Relaxed structures: Fd-3m ZnAl2S4(111) on R-3m RbErO2(0001)

2 cells of ZnAl2S4(111) on 8 of RbErO2(0001), with [1-10] along [1-210]; the film is strained by −3.0% and −3.0% in the plane and +1.8% along its normal. The learned potential PET-MAD placed the film on the substrate, for up to three pairs of terminations. DFT then relaxed up to 6 Å on each side of the interface, with the rest of the substrate held and the rest of the film rigid, and the same atoms of each slab alone.

The strained slab of Fd-3m ZnAl2S4(111) alone (32 Al, 64 S and 16 Zn atoms), relaxed in r2SCAN+rVV10:
112
Lattice="-6.8495 0 0 0 -11.8637 0 0 0 35.84" pbc="T T F"
Al -1.749 -8.869 6.788
Zn -5.174 -11.107 7.384
S -5.174 -1.313 7.532
S -6.66 -3.925 7.589
S -3.688 -3.926 7.589
S -3.407 -9.858 7.701
S -0.091 -9.858 7.701
S -1.749 -6.971 7.739
S -5.174 -6.989 7.827
Zn -1.749 -4.691 7.815
S -1.749 -0.995 7.767
Al -5.174 -4.95 9.039
Al -3.464 -2.051 8.982
Al -0.035 -2.051 8.982
Al -1.749 -11.06 9.196
Al -6.805 -7.856 9.21
Al -3.543 -7.857 9.21
S -1.749 -8.944 10.365
S -5.174 -2.986 10.399
S -1.749 -2.854 10.51
S -3.38 -0.126 10.545
S -0.119 -0.126 10.546
S -5.174 -8.839 10.582
S -6.771 -5.992 10.579
S -3.578 -5.993 10.579
Zn -5.174 -10.952 11.426
Zn -1.749 -4.921 11.412
Al -5.174 -6.955 12.054
Al -1.75 -1.023 12.054
Zn -1.747 -8.931 12.729
Zn -5.172 -2.999 12.729
S -1.751 -11.04 13.572
S -6.769 -7.877 13.568
S -3.576 -7.881 13.571
S -5.176 -5.108 13.572
S -3.344 -1.945 13.568
S -0.152 -1.949 13.571
S -5.176 -10.911 13.689
S -1.752 -4.979 13.689
Al -5.173 -8.931 14.987
Al -3.461 -5.966 14.988
Al -0.037 -5.968 14.986
Al -1.748 -2.999 14.987
Al -3.462 -0.036 14.986
Al -0.037 -0.034 14.988
S -5.171 -6.953 16.285
S -1.747 -1.022 16.285
S -6.772 -9.981 16.402
S -3.58 -9.99 16.404
S -1.745 -6.826 16.402
S -0.155 -4.059 16.404
S -3.347 -4.049 16.402
S -5.17 -0.895 16.402
Zn -1.753 -8.935 17.247
Zn -5.177 -3.003 17.247
Al -5.174 -10.91 17.919
Al -1.75 -4.978 17.919
Zn -5.172 -6.954 18.594
Zn -1.747 -1.022 18.594
S -6.769 -11.831 19.433
S -3.576 -11.836 19.436
S -5.176 -9.062 19.437
S -3.344 -5.899 19.433
S -0.152 -5.904 19.436
S -1.751 -3.131 19.437
S -1.752 -8.934 19.554
S -5.176 -3.002 19.554
Al -3.461 -9.92 20.853
Al -0.037 -9.923 20.851
Al -1.748 -6.954 20.852
Al -3.462 -3.991 20.851
Al -0.037 -3.989 20.853
Al -5.173 -1.022 20.852
S -5.171 -10.908 22.15
S -1.747 -4.976 22.15
S -1.745 -10.781 22.267
S -3.347 -8.004 22.267
S -0.155 -8.013 22.269
S -5.17 -4.849 22.267
S -6.772 -2.072 22.267
S -3.58 -2.081 22.269
Zn -5.177 -6.958 23.112
Zn -1.753 -1.026 23.112
Al -1.75 -8.932 23.784
Al -5.174 -3 23.784
Zn -5.174 -10.968 24.44
Zn -1.75 -4.936 24.422
S -1.748 -7.051 25.242
S -3.345 -9.892 25.251
S -0.154 -9.894 25.252
S -6.805 -3.892 25.28
S -3.544 -3.892 25.281
S -5.175 -1.172 25.31
S -5.174 -6.941 25.444
S -1.751 -1.03 25.428
Al -3.385 -8.021 26.627
Al -0.109 -8.024 26.628
Al -5.173 -4.838 26.643
Al -1.749 -10.934 26.803
Al -3.457 -1.97 26.85
Al -0.043 -1.971 26.848
S -1.747 -8.901 28
Zn -5.178 -11.132 28.133
S -5.168 -8.866 28.08
S -6.796 -6.041 28.098
S -3.549 -6.04 28.102
S -5.175 -3.022 28.051
S -3.249 -0.104 28.235
S -0.256 -0.108 28.238
S -1.749 -2.723 28.283
Zn -1.746 -4.809 28.359
Al -5.174 -7.005 29.201
